Relaxed structures from a DFT study of the etch step (*Si)SiF3 + F(g) → *Si• + SiF4(g) (F• breaking the last Si-Si back bond; once the site has reacted with 2 HF) on Si(100)-(2×1), with one H on each dimer atom

They can include metastable forms and reference structures, such as a clean host or a free molecule. Learned potentials proposed many of the starting structures, and made any amorphous part.

A slab (F4H25Si56, net moment 1 μB), relaxed in r2SCAN+rVV10 with the first 32 atoms held:
85
Lattice="10.8715 0 0 0 10.8715 0 0 0 25" pbc="T T F"
H 0.806 0.806 6.005
H 6.239 0.804 6
H 1.912 1.912 6.005
H 7.35 1.914 6
H 3.524 3.524 6.005
H 8.957 3.522 6
H 4.63 4.63 6.005
H 10.068 4.632 6
H 0.804 6.239 6
H 6.242 6.242 6.005
H 7.348 7.348 6.005
H 1.914 7.35 6
H 3.522 8.957 6
H 8.959 8.959 6.005
H 4.632 10.068 6
H 10.066 10.066 6.005
Si 0 0 6.928
Si 5.436 0 6.928
Si 2.718 2.718 6.928
Si 8.154 2.718 6.928
Si 0 5.436 6.928
Si 5.436 5.436 6.928
Si 2.718 8.154 6.928
Si 8.154 8.154 6.928
Si 4.077 1.359 8.287
Si 9.513 1.359 8.287
Si 1.359 4.077 8.287
Si 6.795 4.077 8.287
Si 4.077 6.795 8.287
Si 9.513 6.795 8.287
Si 1.359 9.513 8.287
Si 6.795 9.513 8.287
Si 8.131 0.024 9.643
Si 5.462 2.693 9.644
Si 10.863 2.738 9.647
Si 8.162 5.418 9.642
Si 2.693 5.462 9.645
Si 0.023 8.131 9.643
Si 5.417 8.163 9.646
Si 2.737 10.857 9.64
Si 1.382 1.375 10.944
Si 4.078 4.078 10.913
Si 9.515 9.515 10.916
Si 6.777 6.775 10.95
Si 6.798 1.358 11.084
Si 9.514 4.083 11.054
Si 1.36 6.8 11.085
Si 4.074 9.511 11.054
Si 0.004 0.008 12.234
Si 8.154 8.152 12.231
Si 2.755 2.747 12.276
Si 5.408 5.402 12.281
Si 8.177 2.728 12.464
Si 10.852 5.444 12.467
Si 2.716 8.182 12.47
Si 5.426 10.851 12.462
Si 9.588 1.286 13.72
Si 4.023 1.405 13.73
Si 1.351 3.964 13.675
Si 6.752 4.133 13.732
Si 4.155 6.774 13.715
Si 9.434 6.876 13.727
Si 6.865 9.433 13.713
Si 1.28 9.601 13.73
H 3.314 5.879 14.578
Si 10.348 8.679 14.935
Si 8.644 10.374 14.931
Si 2.211 0.51 14.954
Si 0.502 2.206 14.958
Si 7.655 5.943 14.951
Si 5.956 7.651 14.955
Si 5.352 2.802 15.066
H 4.478 3.672 15.905
H 6.185 1.97 15.984
H 2.583 0.132 16.349
H 0.11 2.586 16.347
H 8.038 5.573 16.346
H 5.59 8.041 16.348
H 10.693 8.328 16.346
H 8.27 10.744 16.327
F 1.177 5.878 16.468
F 2.635 7.986 16.466
Si 2.241 6.701 17.263
F 3.512 5.826 17.494
F 1.643 7.116 18.641

A slab (H25Si55, net moment 1 μB), relaxed in r2SCAN+rVV10 with the first 32 atoms held:
80
Lattice="10.8715 0 0 0 10.8715 0 0 0 25" pbc="T T F"
H 0.806 0.806 6.005
H 6.239 0.804 6
H 1.912 1.912 6.005
H 7.35 1.914 6
H 3.524 3.524 6.005
H 8.957 3.522 6
H 4.63 4.63 6.005
H 10.068 4.632 6
H 0.804 6.239 6
H 6.242 6.242 6.005
H 7.348 7.348 6.005
H 1.914 7.35 6
H 3.522 8.957 6
H 8.959 8.959 6.005
H 4.632 10.068 6
H 10.066 10.066 6.005
Si 0 0 6.928
Si 5.436 0 6.928
Si 2.718 2.718 6.928
Si 8.154 2.718 6.928
Si 0 5.436 6.928
Si 5.436 5.436 6.928
Si 2.718 8.154 6.928
Si 8.154 8.154 6.928
Si 4.077 1.359 8.287
Si 9.513 1.359 8.287
Si 1.359 4.077 8.287
Si 6.795 4.077 8.287
Si 4.077 6.795 8.287
Si 9.513 6.795 8.287
Si 1.359 9.513 8.287
Si 6.795 9.513 8.287
Si 8.131 0.024 9.642
Si 5.461 2.694 9.645
Si 10.863 2.738 9.646
Si 8.161 5.419 9.643
Si 2.693 5.461 9.644
Si 0.024 8.13 9.642
Si 5.418 8.163 9.645
Si 2.738 10.858 9.641
Si 1.383 1.377 10.946
Si 4.077 4.079 10.915
Si 9.514 9.515 10.914
Si 6.773 6.774 10.952
Si 6.799 1.359 11.085
Si 9.513 4.08 11.054
Si 1.36 6.799 11.084
Si 4.078 9.512 11.054
Si 0.004 0.008 12.23
Si 8.152 8.153 12.228
Si 2.753 2.752 12.283
Si 5.402 5.403 12.285
Si 8.178 2.726 12.465
Si 10.851 5.441 12.465
Si 2.72 8.18 12.463
Si 5.431 10.852 12.462
Si 9.588 1.28 13.721
Si 4.025 1.405 13.73
Si 1.349 3.968 13.686
Si 6.752 4.133 13.731
Si 4.146 6.773 13.723
Si 9.434 6.876 13.72
Si 6.872 9.434 13.716
Si 1.282 9.597 13.718
H 3.301 5.902 14.603
Si 2.214 0.504 14.947
Si 7.653 5.946 14.947
Si 10.366 8.664 14.935
Si 8.658 10.361 14.935
Si 0.503 2.198 14.959
Si 5.953 7.655 14.95
Si 5.359 2.797 15.067
H 4.492 3.661 15.918
H 6.198 1.961 15.975
H 2.585 0.116 16.34
H 0.109 2.568 16.349
H 8.038 5.577 16.341
H 5.585 8.043 16.344
H 10.743 8.287 16.33
H 8.282 10.736 16.33
